Relaxed crystal structures

Fe(SO4)F (C2/c), relaxed in r2SCAN+U:
{"group": "C2/c", "cell": {"a": 6.802, "b": 7.874, "c": 7.23, "beta": 117.18}, "sites": [["Fe", "4b", 0, 0.5, 0], ["S", "4e", 0, 0.1647, 0.25], ["O", "8f", 0.1791, 0.0556, 0.3971], ["O", "8f", 0.0862, 0.2712, 0.1349], ["F", "4e", 0, 0.5862, 0.25]]}

FePO4 (C2221), relaxed in r2SCAN+U:
{"group": "C222_1", "cell": {"a": 7.236, "b": 7.215, "c": 7.101}, "sites": [["Fe", "4b", 0, 0.1878, 0.25], ["P", "4a", 0.3159, 0, 0], ["O", "8c", 0.1964, 0.0367, 0.1746], ["O", "8c", 0.4382, 0.1691, 0.9596]]}

Fe(OH)3 (R3c), relaxed in r2SCAN+U:
{"group": "R3c", "cell": {"a": 5.283, "c": 13.687}, "sites": [["Fe", "6a", 0, 0, 0], ["O", "18b", 0.3682, -0.0028, 0.2541], ["H", "18b", 0.2132, -0.1126, 0.3012]]}

Fe(OH)2F (Cc), relaxed in r2SCAN+U:
{"group": "Cc", "cell": {"a": 8.312, "b": 5.176, "c": 5.285, "beta": 117.73}, "sites": [["Fe", "4a", 0, 0.2553, 0], ["F", "4a", 0.2548, 0.63, 0.7395], ["O", "4a", 0.4351, 0.0909, 0.7879], ["O", "4a", 0.0702, 0.0834, 0.7221], ["H", "4a", 0.48, 0.2207, 0.9446], ["H", "4a", 0.1962, 0.1141, 0.7634]]}

FeAlO2(OH)2 (Fdd2), relaxed in r2SCAN+U:
{"group": "Fdd2", "cell": {"a": 9.636, "b": 8.57, "c": 5.919}, "sites": [["Fe", "8a", 0, 0, 0], ["Al", "8a", 0, 0, 0.5282], ["O", "16b", 0.1766, 0.1212, 0.0055], ["O", "16b", 0.1743, 0.1206, 0.5319], ["H", "16b", 0.2382, 0.0242, 0.5232]]}

NaFe(PO4)F (C2/c), relaxed in r2SCAN+U:
{"group": "C2/c", "cell": {"a": 6.557, "b": 8.468, "c": 7.251, "beta": 115.64}, "sites": [["Fe", "4b", 0, 0.5, 0], ["Na", "4e", 0, 0.8375, 0.25], ["P", "4e", 0, 0.1843, 0.25], ["O", "8f", 0.1823, 0.0742, 0.403], ["O", "8f", 0.1027, 0.288, 0.1358], ["F", "4e", 0, 0.5824, 0.25]]}

Fe(OH)2F (C2), relaxed in r2SCAN:
{"group": "C2", "cell": {"a": 9.057, "b": 5.178, "c": 5.491, "beta": 124.99}, "sites": [["Fe", "4c", 0.75, 0.25, 0.256], ["F", "2a", 0, 0.6149, 0], ["F", "2b", 0, 0.3752, 0.5], ["O", "4c", 0.1865, 0.0639, -0.0058], ["O", "4c", 0.827, 0.9534, 0.5265], ["H", "4c", 0.184, 0.1984, 0.1148], ["H", "4c", 0.9574, 0.9714, 0.6734]]}
